Relaxed structures from a DFT study of the reaction OH* + MeSO3H → O3SMe* + H2O (surface group's replacement) on hydroxylated rutile SnO2(110), with 4.7 terminal OH and 4.7 bridging OH per nm²

They can include metastable forms and reference structures, such as a clean host or a free molecule. Learned potentials proposed many of the starting structures, and made any amorphous part.

A slab (CH28O111SSn48), relaxed in r2SCAN+rVV10 with the first 90 atoms held:
189
Lattice="11.7086 0 0 4.0184 10.9974 0 0 0 32.5" pbc="T T F"
H 0.828 0.143 6.004
H 3.453 1.976 6.006
H 6.062 3.806 6
H 8.692 5.643 6.003
H 11.317 7.475 6.007
H 13.927 9.304 6.001
O 2.922 1.295 6.444
O 5.537 3.125 6.444
O 8.164 4.962 6.444
O 10.786 6.794 6.445
O 13.402 8.622 6.445
O 4.319 10.459 6.444
H 6.565 1.755 6.693
H 9.187 3.588 6.692
H 11.807 5.422 6.694
H 2.718 7.256 6.695
H 5.341 9.089 6.694
H 7.963 10.921 6.693
O 7.095 1.01 7.107
O 9.716 2.843 7.107
O 12.337 4.676 7.109
O 3.249 6.51 7.108
O 5.871 8.343 7.108
O 8.492 10.176 7.108
O 9.669 0.12 8.24
O 12.29 1.953 8.241
O 3.202 3.786 8.242
O 5.824 5.619 8.24
O 8.445 7.452 8.241
O 11.066 9.284 8.242
Sn 2.659 1.777 8.392
Sn 5.279 3.61 8.392
Sn 7.901 5.443 8.391
Sn 10.522 7.275 8.392
Sn 13.143 9.109 8.392
Sn 4.056 10.942 8.392
Sn 8.5 1.793 8.464
Sn 11.122 3.626 8.466
Sn 2.034 5.459 8.466
Sn 4.655 7.292 8.465
Sn 7.277 9.125 8.466
Sn 9.898 10.958 8.466
O 4.719 1.633 8.638
O 7.339 3.466 8.635
O 9.961 5.299 8.638
O 12.582 7.132 8.639
O 3.494 8.965 8.635
O 6.116 10.798 8.637
O 7.262 0.776 9.745
O 9.883 2.609 9.745
O 12.504 4.442 9.746
O 3.417 6.274 9.745
O 6.038 8.107 9.745
O 8.659 9.94 9.746
O 11.658 0.071 10.449
O 2.571 1.904 10.45
O 5.192 3.738 10.449
O 7.813 5.571 10.449
O 10.434 7.403 10.45
O 13.055 9.236 10.45
Sn 1.314 0.911 11.747
O 5.114 1.058 11.712
Sn 3.936 2.744 11.747
O 7.735 2.891 11.712
Sn 6.556 4.577 11.747
O 10.356 4.724 11.713
Sn 9.178 6.41 11.747
O 12.977 6.557 11.713
Sn 11.799 8.243 11.747
O 3.89 8.39 11.713
Sn 14.42 10.076 11.748
O 6.511 10.223 11.714
Sn 7.173 0.905 11.802
Sn 9.794 2.737 11.802
Sn 12.415 4.57 11.802
Sn 3.328 6.403 11.802
Sn 5.949 8.236 11.802
Sn 8.57 10.069 11.803
O 9.226 0.759 11.857
O 11.847 2.592 11.857
O 2.76 4.425 11.858
O 5.381 6.258 11.858
O 8.002 8.091 11.858
O 10.623 9.924 11.857
O 2.657 1.782 13.054
O 5.278 3.615 13.054
O 7.899 5.448 13.054
O 10.52 7.281 13.055
O 13.141 9.114 13.055
O 4.054 10.947 13.054
O 7.121 0.972 13.849
O 9.744 2.809 13.847
O 12.363 4.641 13.847
O 3.277 6.477 13.846
O 5.899 8.31 13.848
O 8.522 10.141 13.851
O 9.645 0.164 15.049
O 12.263 1.998 15.044
O 3.173 3.831 15.042
O 5.796 5.666 15.042
O 8.418 7.497 15.041
O 11.037 9.328 15.05
Sn 11.697 0.02 15.103
Sn 2.607 1.852 15.101
Sn 5.228 3.685 15.098
Sn 7.85 5.519 15.099
Sn 13.706 5.511 15.149
Sn 10.47 7.351 15.101
Sn 13.091 9.185 15.099
Sn 5.841 0.013 15.167
O 4.665 1.698 15.183
Sn 8.466 1.846 15.152
O 7.288 3.533 15.19
Sn 11.087 3.679 15.157
O 9.909 5.364 15.189
O 12.528 7.198 15.191
Sn 4.622 7.346 15.151
O 3.443 9.031 15.192
Sn 7.245 9.178 15.153
O 6.064 10.863 15.195
O 7.22 0.844 16.449
O 3.358 6.356 16.444
O 9.835 2.679 16.45
O 12.454 4.521 16.454
O 5.987 8.19 16.453
O 8.596 10.01 16.465
O 5.136 3.814 17.147
O 11.62 0.143 17.167
O 2.517 1.973 17.156
O 7.761 5.657 17.153
O 10.379 7.474 17.16
O 13.007 9.303 17.155
O 5.065 1.125 18.202
O 7.69 2.953 18.247
O 10.306 4.786 18.258
O 12.931 6.622 18.283
O 3.841 8.458 18.27
O 6.453 10.271 18.34
Sn 3.907 2.791 18.433
Sn 6.525 4.62 18.425
Sn 9.143 6.458 18.443
Sn 11.764 8.292 18.435
Sn 14.383 10.128 18.43
Sn 1.288 0.966 18.451
Sn 7.117 0.98 18.505
Sn 9.743 2.81 18.508
Sn 12.365 4.641 18.513
Sn 3.279 6.47 18.494
Sn 5.901 8.293 18.506
Sn 8.523 10.151 18.534
O 5.351 6.288 18.617
O 9.198 0.801 18.66
O 11.821 2.634 18.662
O 2.734 4.47 18.662
O 7.974 8.138 18.706
O 10.601 9.962 18.651
O 2.695 1.75 19.791
O 5.312 3.576 19.781
O 7.927 5.4 19.779
O 10.558 7.232 19.801
O 13.167 9.082 19.794
O 4.064 10.929 19.808
H 3.252 1.014 20.213
H 5.849 2.828 20.195
H 8.45 4.66 20.209
H 11.095 6.471 20.193
H 13.694 8.346 20.215
H 4.565 10.223 20.278
O 6.831 1.466 20.441
O 3.09 6.998 20.447
O 8.366 10.797 20.428
O 9.487 3.297 20.455
O 12.078 5.124 20.457
O 5.537 8.553 20.503
H 4.755 7.999 20.707
H 6.207 0.827 20.825
H 8.978 2.613 20.914
H 11.543 4.442 20.887
H 2.695 6.298 20.982
H 8.163 10.183 21.166
H 6.519 7.885 21.463
O 7.094 7.303 22.085
H 9.85 7.56 22.201
O 7.913 9.511 22.733
C 9.4 7.403 23.179
S 7.798 8.141 23.192
H 9.288 6.343 23.397
H 9.98 7.89 23.961
O 7.193 7.915 24.464

A slab (CH28O111SSn48), relaxed in r2SCAN+rVV10 with the first 90 atoms held:
189
Lattice="11.7086 0 0 4.0184 10.9974 0 0 0 32.5" pbc="T T F"
H 0.828 0.143 6.004
H 3.453 1.976 6.006
H 6.062 3.806 6
H 8.692 5.643 6.003
H 11.317 7.475 6.007
H 13.927 9.304 6.001
O 2.922 1.295 6.444
O 5.537 3.125 6.444
O 8.164 4.962 6.444
O 10.786 6.794 6.445
O 13.402 8.622 6.445
O 4.319 10.459 6.444
H 6.565 1.755 6.693
H 9.187 3.588 6.692
H 11.807 5.422 6.694
H 2.718 7.256 6.695
H 5.341 9.089 6.694
H 7.963 10.921 6.693
O 7.095 1.01 7.107
O 9.716 2.843 7.107
O 12.337 4.676 7.109
O 3.249 6.51 7.108
O 5.871 8.343 7.108
O 8.492 10.176 7.108
O 9.669 0.12 8.24
O 12.29 1.953 8.241
O 3.202 3.786 8.242
O 5.824 5.619 8.24
O 8.445 7.452 8.241
O 11.066 9.284 8.242
Sn 2.659 1.777 8.392
Sn 5.279 3.61 8.392
Sn 7.901 5.443 8.391
Sn 10.522 7.275 8.392
Sn 13.143 9.109 8.392
Sn 4.056 10.942 8.392
Sn 8.5 1.793 8.464
Sn 11.122 3.626 8.466
Sn 2.034 5.459 8.466
Sn 4.655 7.292 8.465
Sn 7.277 9.125 8.466
Sn 9.898 10.958 8.466
O 4.719 1.633 8.638
O 7.339 3.466 8.635
O 9.961 5.299 8.638
O 12.582 7.132 8.639
O 3.494 8.965 8.635
O 6.116 10.798 8.637
O 7.262 0.776 9.745
O 9.883 2.609 9.745
O 12.504 4.442 9.746
O 3.417 6.274 9.745
O 6.038 8.107 9.745
O 8.659 9.94 9.746
O 11.658 0.071 10.449
O 2.571 1.904 10.45
O 5.192 3.738 10.449
O 7.813 5.571 10.449
O 10.434 7.403 10.45
O 13.055 9.236 10.45
Sn 1.314 0.911 11.747
O 5.114 1.058 11.712
Sn 3.936 2.744 11.747
O 7.735 2.891 11.712
Sn 6.556 4.577 11.747
O 10.356 4.724 11.713
Sn 9.178 6.41 11.747
O 12.977 6.557 11.713
Sn 11.799 8.243 11.747
O 3.89 8.39 11.713
Sn 14.42 10.076 11.748
O 6.511 10.223 11.714
Sn 7.173 0.905 11.802
Sn 9.794 2.737 11.802
Sn 12.415 4.57 11.802
Sn 3.328 6.403 11.802
Sn 5.949 8.236 11.802
Sn 8.57 10.069 11.803
O 9.226 0.759 11.857
O 11.847 2.592 11.857
O 2.76 4.425 11.858
O 5.381 6.258 11.858
O 8.002 8.091 11.858
O 10.623 9.924 11.857
O 2.657 1.782 13.054
O 5.278 3.615 13.054
O 7.899 5.448 13.054
O 10.52 7.281 13.055
O 13.141 9.114 13.055
O 4.054 10.947 13.054
O 7.121 0.973 13.849
O 9.745 2.809 13.847
O 12.364 4.641 13.848
O 3.276 6.474 13.847
O 5.899 8.309 13.847
O 8.523 10.142 13.849
O 9.644 0.164 15.048
O 12.264 1.997 15.045
O 3.174 3.83 15.045
O 5.796 5.665 15.043
O 8.418 7.496 15.042
O 11.037 9.329 15.048
Sn 11.696 0.02 15.102
Sn 2.607 1.852 15.102
Sn 5.228 3.686 15.099
Sn 7.85 5.519 15.099
Sn 10.471 7.351 15.101
Sn 7.246 9.179 15.149
Sn 13.091 9.184 15.099
Sn 5.843 0.013 15.165
O 4.665 1.698 15.186
Sn 8.466 1.846 15.151
O 7.288 3.533 15.189
Sn 11.087 3.679 15.157
O 9.909 5.364 15.189
Sn 13.707 5.511 15.153
O 12.529 7.197 15.19
Sn 4.62 7.345 15.151
O 3.443 9.031 15.188
O 6.064 10.863 15.194
O 7.216 0.849 16.45
O 9.835 2.679 16.449
O 3.361 6.352 16.448
O 5.988 8.191 16.447
O 12.453 4.518 16.456
O 8.597 10.012 16.463
O 11.62 0.142 17.163
O 2.517 1.971 17.161
O 5.138 3.813 17.15
O 7.761 5.654 17.154
O 10.382 7.476 17.158
O 13.006 9.303 17.154
O 5.062 1.122 18.224
O 7.688 2.956 18.25
O 10.305 4.784 18.255
O 12.931 6.619 18.28
O 3.841 8.456 18.253
O 6.46 10.274 18.34
Sn 1.284 0.962 18.45
Sn 3.907 2.791 18.435
Sn 6.524 4.623 18.431
Sn 9.145 6.458 18.436
Sn 11.766 8.29 18.439
Sn 14.383 10.126 18.429
Sn 7.119 0.98 18.506
Sn 9.744 2.809 18.506
Sn 12.365 4.641 18.516
Sn 3.279 6.472 18.503
Sn 5.897 8.295 18.494
Sn 8.529 10.144 18.529
O 5.355 6.294 18.626
O 10.606 9.963 18.643
O 9.199 0.802 18.656
O 11.82 2.631 18.666
O 2.734 4.467 18.664
O 7.97 8.134 18.693
O 2.691 1.749 19.799
O 5.311 3.576 19.784
O 7.935 5.4 19.788
O 10.551 7.236 19.797
O 13.172 9.078 19.793
O 4.063 10.922 19.802
H 3.227 1.024 20.238
H 5.846 2.833 20.202
H 8.461 4.639 20.189
H 11.084 6.483 20.204
H 13.702 8.344 20.219
H 4.56 10.192 20.251
O 6.844 1.465 20.444
O 3.092 7.004 20.446
O 9.476 3.304 20.452
O 12.076 5.121 20.457
O 5.529 8.637 20.476
O 8.391 10.735 20.453
H 6.24 0.815 20.84
H 4.891 7.97 20.798
H 8.962 2.623 20.91
H 11.548 4.436 20.891
H 2.722 6.302 20.996
H 8.217 10.037 21.105
H 6.662 8.58 21.42
H 8.831 6.176 21.971
O 7.474 8.619 22.064
O 6.197 6.678 22.784
C 8.813 6.602 22.97
H 9.647 7.283 23.126
S 7.308 7.504 23.172
H 8.816 5.82 23.728
O 7.328 8.123 24.458

A slab (CH28O111SSn48), relaxed in r2SCAN+rVV10 with the first 90 atoms held:
189
Lattice="11.7086 0 0 4.0184 10.9974 0 0 0 32.5" pbc="T T F"
H 0.828 0.143 6.004
H 3.453 1.976 6.006
H 6.062 3.806 6
H 8.692 5.643 6.003
H 11.317 7.475 6.007
H 13.927 9.304 6.001
O 2.922 1.295 6.444
O 5.537 3.125 6.444
O 8.164 4.962 6.444
O 10.786 6.794 6.445
O 13.402 8.622 6.445
O 4.319 10.459 6.444
H 6.565 1.755 6.693
H 9.187 3.588 6.692
H 11.807 5.422 6.694
H 2.718 7.256 6.695
H 5.341 9.089 6.694
H 7.963 10.921 6.693
O 7.095 1.01 7.107
O 9.716 2.843 7.107
O 12.337 4.676 7.109
O 3.249 6.51 7.108
O 5.871 8.343 7.108
O 8.492 10.176 7.108
O 9.669 0.12 8.24
O 12.29 1.953 8.241
O 3.202 3.786 8.242
O 5.824 5.619 8.24
O 8.445 7.452 8.241
O 11.066 9.284 8.242
Sn 2.659 1.777 8.392
Sn 5.279 3.61 8.392
Sn 7.901 5.443 8.391
Sn 10.522 7.275 8.392
Sn 13.143 9.109 8.392
Sn 4.056 10.942 8.392
Sn 8.5 1.793 8.464
Sn 11.122 3.626 8.466
Sn 2.034 5.459 8.466
Sn 4.655 7.292 8.465
Sn 7.277 9.125 8.466
Sn 9.898 10.958 8.466
O 4.719 1.633 8.638
O 7.339 3.466 8.635
O 9.961 5.299 8.638
O 12.582 7.132 8.639
O 3.494 8.965 8.635
O 6.116 10.798 8.637
O 7.262 0.776 9.745
O 9.883 2.609 9.745
O 12.504 4.442 9.746
O 3.417 6.274 9.745
O 6.038 8.107 9.745
O 8.659 9.94 9.746
O 11.658 0.071 10.449
O 2.571 1.904 10.45
O 5.192 3.738 10.449
O 7.813 5.571 10.449
O 10.434 7.403 10.45
O 13.055 9.236 10.45
Sn 1.314 0.911 11.747
O 5.114 1.058 11.712
Sn 3.936 2.744 11.747
O 7.735 2.891 11.712
Sn 6.556 4.577 11.747
O 10.356 4.724 11.713
Sn 9.178 6.41 11.747
O 12.977 6.557 11.713
Sn 11.799 8.243 11.747
O 3.89 8.39 11.713
Sn 14.42 10.076 11.748
O 6.511 10.223 11.714
Sn 7.173 0.905 11.802
Sn 9.794 2.737 11.802
Sn 12.415 4.57 11.802
Sn 3.328 6.403 11.802
Sn 5.949 8.236 11.802
Sn 8.57 10.069 11.803
O 9.226 0.759 11.857
O 11.847 2.592 11.857
O 2.76 4.425 11.858
O 5.381 6.258 11.858
O 8.002 8.091 11.858
O 10.623 9.924 11.857
O 2.657 1.782 13.054
O 5.278 3.615 13.054
O 7.899 5.448 13.054
O 10.52 7.281 13.055
O 13.141 9.114 13.055
O 4.054 10.947 13.054
O 7.122 0.973 13.849
O 9.745 2.809 13.848
O 12.363 4.64 13.848
O 3.277 6.476 13.847
O 5.899 8.309 13.848
O 8.522 10.142 13.85
O 9.645 0.164 15.049
O 12.263 1.997 15.045
O 3.174 3.83 15.045
O 5.796 5.666 15.042
O 8.418 7.497 15.04
O 11.036 9.329 15.049
Sn 11.696 0.02 15.102
Sn 2.607 1.852 15.101
Sn 5.228 3.686 15.097
Sn 7.85 5.519 15.099
Sn 10.47 7.35 15.1
Sn 13.091 9.185 15.098
Sn 5.842 0.013 15.164
O 4.665 1.699 15.185
Sn 8.467 1.846 15.154
O 7.287 3.533 15.19
Sn 11.086 3.678 15.159
O 9.909 5.364 15.188
Sn 13.706 5.511 15.15
O 12.528 7.198 15.191
Sn 4.622 7.346 15.154
O 3.443 9.031 15.19
Sn 7.244 9.178 15.151
O 6.064 10.862 15.195
O 7.217 0.846 16.45
O 3.36 6.354 16.446
O 9.834 2.68 16.454
O 12.455 4.519 16.454
O 5.988 8.193 16.455
O 8.595 10.013 16.462
O 5.138 3.815 17.148
O 11.622 0.139 17.164
O 2.519 1.967 17.159
O 7.758 5.659 17.151
O 10.377 7.476 17.158
O 13.008 9.303 17.153
O 5.063 1.123 18.216
O 7.689 2.953 18.253
O 10.306 4.786 18.253
O 12.932 6.62 18.278
O 3.843 8.456 18.266
Sn 3.906 2.792 18.431
Sn 6.526 4.62 18.428
Sn 9.143 6.457 18.441
Sn 11.765 8.289 18.432
Sn 14.383 10.126 18.428
O 6.456 10.27 18.358
Sn 1.284 0.963 18.45
Sn 7.121 0.979 18.507
Sn 9.742 2.812 18.515
Sn 12.364 4.64 18.513
Sn 3.279 6.471 18.498
Sn 5.902 8.289 18.51
Sn 8.527 10.149 18.526
O 5.352 6.291 18.625
O 10.603 9.961 18.647
O 9.199 0.8 18.657
O 11.823 2.632 18.659
O 2.733 4.468 18.661
O 7.975 8.14 18.705
O 2.693 1.752 19.795
O 5.31 3.574 19.782
O 7.919 5.413 19.767
O 10.557 7.235 19.797
O 13.168 9.078 19.792
O 4.06 10.924 19.805
H 3.244 1.025 20.219
H 5.845 2.83 20.2
H 8.429 4.703 20.247
H 11.091 6.476 20.197
H 13.696 8.342 20.214
H 4.553 10.194 20.254
O 6.828 1.453 20.444
O 8.394 10.758 20.447
O 9.511 3.302 20.459
O 12.075 5.127 20.456
O 3.083 6.984 20.451
O 5.512 8.604 20.498
H 6.203 0.809 20.818
H 4.832 7.958 20.771
H 9.02 2.622 20.939
H 11.523 4.455 20.883
H 2.66 6.285 20.967
H 8.081 10.104 21.099
H 6.527 8.734 21.592
H 9.849 8.174 21.944
O 7.222 9.047 22.289
O 7.553 6.625 22.436
C 9.554 8.228 22.991
S 7.834 7.85 23.13
H 9.724 9.22 23.406
H 10.086 7.482 23.579
O 7.443 8.004 24.494

A slab (CH28O111SSn48), relaxed in r2SCAN+rVV10 with the first 90 atoms held:
189
Lattice="11.7086 0 0 4.0184 10.9974 0 0 0 32.5" pbc="T T F"
H 0.828 0.143 6.003
H 3.453 1.976 6.006
H 6.062 3.806 6
H 8.692 5.643 6.003
H 11.317 7.475 6.007
H 13.927 9.304 6.001
O 2.922 1.295 6.444
O 5.537 3.125 6.444
O 8.164 4.962 6.444
O 10.786 6.794 6.445
O 13.402 8.622 6.445
O 4.319 10.459 6.444
H 6.565 1.755 6.693
H 9.187 3.588 6.692
H 11.807 5.422 6.694
H 2.718 7.256 6.695
H 5.341 9.089 6.694
H 7.963 10.921 6.693
O 7.095 1.01 7.107
O 9.716 2.843 7.107
O 12.337 4.676 7.109
O 3.249 6.51 7.108
O 5.871 8.343 7.108
O 8.492 10.176 7.108
O 9.669 0.12 8.24
O 12.29 1.953 8.241
O 3.202 3.786 8.242
O 5.824 5.618 8.24
O 8.445 7.452 8.241
O 11.066 9.284 8.242
Sn 2.659 1.777 8.392
Sn 5.279 3.61 8.392
Sn 7.901 5.443 8.391
Sn 10.522 7.275 8.392
Sn 13.143 9.109 8.392
Sn 4.056 10.942 8.392
Sn 8.5 1.793 8.464
Sn 11.122 3.626 8.466
Sn 2.034 5.459 8.466
Sn 4.655 7.292 8.465
Sn 7.277 9.125 8.466
Sn 9.898 10.958 8.466
O 4.719 1.633 8.638
O 7.339 3.466 8.635
O 9.961 5.299 8.638
O 12.582 7.132 8.638
O 3.494 8.965 8.635
O 6.116 10.798 8.637
O 7.262 0.776 9.745
O 9.883 2.609 9.745
O 12.504 4.442 9.746
O 3.417 6.274 9.746
O 6.038 8.107 9.745
O 8.659 9.94 9.746
O 11.658 0.071 10.449
O 5.192 3.738 10.449
O 7.813 5.57 10.449
O 2.571 1.904 10.45
O 10.434 7.403 10.45
O 13.056 9.236 10.45
Sn 1.314 0.911 11.747
O 5.114 1.058 11.712
Sn 3.936 2.744 11.747
O 7.735 2.891 11.712
Sn 6.556 4.577 11.747
O 10.356 4.724 11.713
Sn 9.178 6.41 11.747
O 12.977 6.557 11.713
Sn 11.799 8.243 11.747
O 3.89 8.39 11.713
Sn 14.42 10.076 11.748
O 6.511 10.223 11.714
Sn 7.173 0.904 11.802
Sn 9.794 2.737 11.802
Sn 12.415 4.57 11.802
Sn 3.328 6.403 11.802
Sn 5.949 8.236 11.802
Sn 8.57 10.069 11.802
O 9.226 0.759 11.857
O 11.847 2.592 11.857
O 2.76 4.425 11.858
O 5.381 6.258 11.858
O 8.002 8.091 11.858
O 10.623 9.924 11.857
O 2.657 1.782 13.054
O 5.278 3.615 13.054
O 7.899 5.448 13.054
O 10.52 7.28 13.054
O 13.141 9.114 13.054
O 4.054 10.947 13.054
O 7.124 0.973 13.848
O 9.748 2.808 13.849
O 12.364 4.638 13.849
O 3.277 6.474 13.846
O 5.899 8.309 13.846
O 8.522 10.141 13.849
O 9.646 0.163 15.05
O 12.264 1.997 15.049
O 3.174 3.83 15.046
O 5.796 5.665 15.043
O 8.417 7.497 15.039
O 11.037 9.329 15.049
Sn 11.697 0.019 15.102
Sn 2.608 1.852 15.101
Sn 5.228 3.685 15.097
Sn 7.851 5.518 15.1
Sn 4.622 7.345 15.149
Sn 10.47 7.35 15.1
Sn 13.092 9.184 15.097
Sn 5.843 0.013 15.163
O 4.666 1.698 15.18
Sn 8.468 1.847 15.153
O 7.288 3.532 15.188
Sn 11.088 3.679 15.164
O 9.909 5.364 15.186
Sn 13.705 5.51 15.153
O 12.529 7.197 15.187
O 3.444 9.031 15.19
Sn 7.244 9.177 15.151
O 6.064 10.862 15.194
O 7.218 0.848 16.446
O 3.359 6.36 16.444
O 9.833 2.681 16.455
O 12.453 4.523 16.461
O 5.985 8.192 16.452
O 8.593 10.014 16.462
O 5.137 3.809 17.146
O 11.622 0.136 17.167
O 2.523 1.966 17.159
O 7.766 5.654 17.152
O 10.381 7.472 17.154
O 13.016 9.296 17.152
O 5.062 1.124 18.213
O 7.689 2.949 18.251
O 10.306 4.785 18.267
O 12.938 6.621 18.281
O 3.85 8.459 18.293
Sn 1.287 0.964 18.445
Sn 3.908 2.789 18.435
Sn 6.527 4.614 18.42
Sn 9.149 6.457 18.445
Sn 11.767 8.29 18.431
Sn 14.383 10.126 18.429
O 6.45 10.267 18.354
Sn 7.12 0.976 18.503
Sn 9.744 2.81 18.518
Sn 12.363 4.643 18.529
Sn 3.281 6.466 18.494
Sn 5.909 8.285 18.506
Sn 8.528 10.146 18.526
O 5.351 6.283 18.608
O 10.606 9.963 18.63
O 9.199 0.796 18.655
O 11.825 2.63 18.654
O 2.737 4.465 18.664
O 7.974 8.136 18.693
O 2.692 1.744 19.799
O 5.315 3.571 19.784
O 7.903 5.423 19.768
O 10.548 7.266 19.781
O 13.17 9.084 19.793
O 4.063 10.932 19.813
H 3.224 1.01 20.232
H 5.851 2.821 20.192
H 13.693 8.346 20.213
H 8.418 4.74 20.276
H 11.046 6.541 20.255
H 4.564 10.232 20.284
O 6.825 1.447 20.444
O 8.367 10.736 20.441
O 9.509 3.272 20.462
O 12.102 5.118 20.47
O 3.088 6.984 20.452
O 5.56 8.489 20.527
H 4.741 7.975 20.692
H 6.203 0.797 20.811
H 9.001 2.587 20.918
H 11.524 4.471 20.9
H 2.649 6.291 20.964
H 8.317 10.003 21.081
H 6.405 7.725 21.462
O 6.806 7.038 22.147
O 8.619 8.676 22.216
O 9.122 6.258 22.267
S 8.246 7.338 22.617
C 8.055 7.326 24.372
H 7.676 6.35 24.666
H 7.365 8.117 24.657
H 9.04 7.497 24.801

A slab (CH26O110SSn48), relaxed in r2SCAN+rVV10 with the first 90 atoms held:
186
Lattice="11.7086 0 0 4.0184 10.9974 0 0 0 32.5" pbc="T T F"
H 0.828 0.143 6.004
H 3.453 1.976 6.006
H 6.062 3.806 6
H 8.692 5.643 6.003
H 11.317 7.475 6.007
H 13.927 9.304 6.001
O 2.922 1.295 6.444
O 5.537 3.125 6.444
O 8.164 4.962 6.444
O 10.786 6.794 6.445
O 13.402 8.622 6.445
O 4.319 10.459 6.444
H 6.565 1.755 6.693
H 9.187 3.588 6.692
H 11.807 5.422 6.694
H 2.718 7.256 6.695
H 5.341 9.089 6.694
H 7.963 10.921 6.693
O 7.095 1.01 7.107
O 9.716 2.843 7.107
O 12.337 4.676 7.109
O 3.249 6.51 7.108
O 5.871 8.343 7.108
O 8.492 10.176 7.108
O 9.669 0.12 8.24
O 12.29 1.953 8.241
O 3.202 3.786 8.242
O 5.824 5.619 8.24
O 8.445 7.452 8.241
O 11.066 9.284 8.242
Sn 2.659 1.777 8.392
Sn 5.279 3.61 8.392
Sn 7.901 5.443 8.391
Sn 10.522 7.275 8.392
Sn 13.143 9.109 8.392
Sn 4.056 10.942 8.392
Sn 8.5 1.793 8.464
Sn 11.122 3.626 8.466
Sn 2.034 5.459 8.466
Sn 4.655 7.292 8.465
Sn 7.277 9.125 8.466
Sn 9.898 10.958 8.466
O 4.719 1.633 8.638
O 7.339 3.466 8.635
O 9.961 5.299 8.638
O 12.582 7.132 8.639
O 3.494 8.965 8.635
O 6.116 10.798 8.637
O 7.262 0.776 9.745
O 9.883 2.609 9.745
O 12.504 4.442 9.746
O 3.417 6.274 9.745
O 6.038 8.107 9.745
O 8.659 9.94 9.746
O 11.658 0.071 10.449
O 2.571 1.904 10.45
O 5.192 3.738 10.449
O 7.813 5.571 10.449
O 10.434 7.403 10.45
O 13.055 9.236 10.45
Sn 1.314 0.911 11.747
O 5.114 1.058 11.712
Sn 3.936 2.744 11.747
O 7.735 2.891 11.712
Sn 6.556 4.577 11.747
O 10.356 4.724 11.713
Sn 9.178 6.41 11.747
O 12.977 6.557 11.713
Sn 11.799 8.243 11.747
O 3.89 8.39 11.713
Sn 14.42 10.076 11.748
O 6.511 10.223 11.714
Sn 7.173 0.905 11.802
Sn 9.794 2.737 11.802
Sn 12.415 4.57 11.802
Sn 3.328 6.403 11.802
Sn 5.949 8.236 11.802
Sn 8.57 10.069 11.803
O 9.226 0.759 11.857
O 11.847 2.592 11.857
O 2.76 4.425 11.858
O 5.381 6.258 11.858
O 8.002 8.091 11.858
O 10.623 9.924 11.857
O 2.657 1.782 13.054
O 5.278 3.615 13.054
O 7.899 5.448 13.054
O 10.52 7.281 13.055
O 13.141 9.114 13.055
O 4.054 10.947 13.054
O 7.123 0.974 13.848
O 9.743 2.808 13.846
O 12.368 4.642 13.848
O 3.275 6.472 13.849
O 5.898 8.308 13.846
O 8.524 10.142 13.848
O 9.645 0.164 15.047
O 12.262 1.994 15.046
O 5.797 5.664 15.043
O 8.416 7.496 15.04
Sn 11.696 0.018 15.104
Sn 2.607 1.852 15.101
Sn 5.229 3.685 15.098
Sn 11.087 3.677 15.149
O 3.175 3.832 15.05
Sn 7.85 5.518 15.1
Sn 4.619 7.343 15.147
Sn 10.47 7.35 15.101
Sn 7.244 9.178 15.147
Sn 13.093 9.184 15.099
O 11.038 9.329 15.052
Sn 5.843 0.014 15.163
O 4.665 1.7 15.184
Sn 8.467 1.846 15.153
O 7.288 3.533 15.19
O 9.908 5.363 15.189
Sn 13.709 5.514 15.164
O 12.529 7.198 15.187
O 3.445 9.03 15.191
O 6.064 10.861 15.192
O 7.217 0.849 16.446
O 9.836 2.682 16.45
O 12.45 4.511 16.447
O 5.983 8.185 16.443
O 3.368 6.365 16.462
O 8.594 10.015 16.457
O 11.618 0.131 17.17
O 2.519 1.965 17.158
O 5.138 3.82 17.151
O 7.758 5.655 17.159
O 10.374 7.473 17.156
O 13.024 9.297 17.154
O 5.064 1.128 18.211
O 7.689 2.954 18.249
O 12.919 6.615 18.231
O 10.304 4.785 18.271
O 3.867 8.459 18.328
O 6.45 10.268 18.323
Sn 1.285 0.962 18.448
Sn 3.905 2.791 18.433
Sn 6.526 4.618 18.427
Sn 9.145 6.457 18.447
Sn 11.767 8.288 18.427
Sn 14.382 10.124 18.446
Sn 7.119 0.978 18.503
Sn 9.746 2.805 18.509
Sn 12.365 4.642 18.5
Sn 3.274 6.475 18.527
Sn 5.914 8.288 18.486
Sn 8.527 10.149 18.521
O 2.733 4.46 18.639
O 10.607 9.963 18.625
O 9.194 0.799 18.652
O 11.824 2.636 18.656
O 5.358 6.299 18.677
O 7.97 8.133 18.662
O 2.696 1.737 19.796
O 5.314 3.575 19.789
O 7.925 5.399 19.796
O 10.549 7.25 19.79
O 13.172 9.065 19.789
O 4.03 10.978 19.811
H 3.233 1.004 20.227
H 5.848 2.82 20.193
H 8.458 4.651 20.208
H 11.074 6.514 20.219
H 13.688 8.31 20.211
O 6.828 1.46 20.441
O 12.139 5.144 20.449
H 4.487 10.308 20.361
O 8.383 10.725 20.438
O 9.48 3.291 20.453
O 2.888 6.875 20.464
O 5.545 8.686 20.49
H 6.226 0.803 20.831
H 13.95 6.221 20.779
H 8.98 2.601 20.911
H 11.664 4.455 20.934
H 8.163 9.977 21.032
H 6.201 6.11 21.565
O 7.62 8.458 21.778
S 6.175 8.43 21.879
H 4.613 6.711 22.139
C 5.692 6.78 22.255
O 5.547 9.344 22.788
H 6.004 6.584 23.28
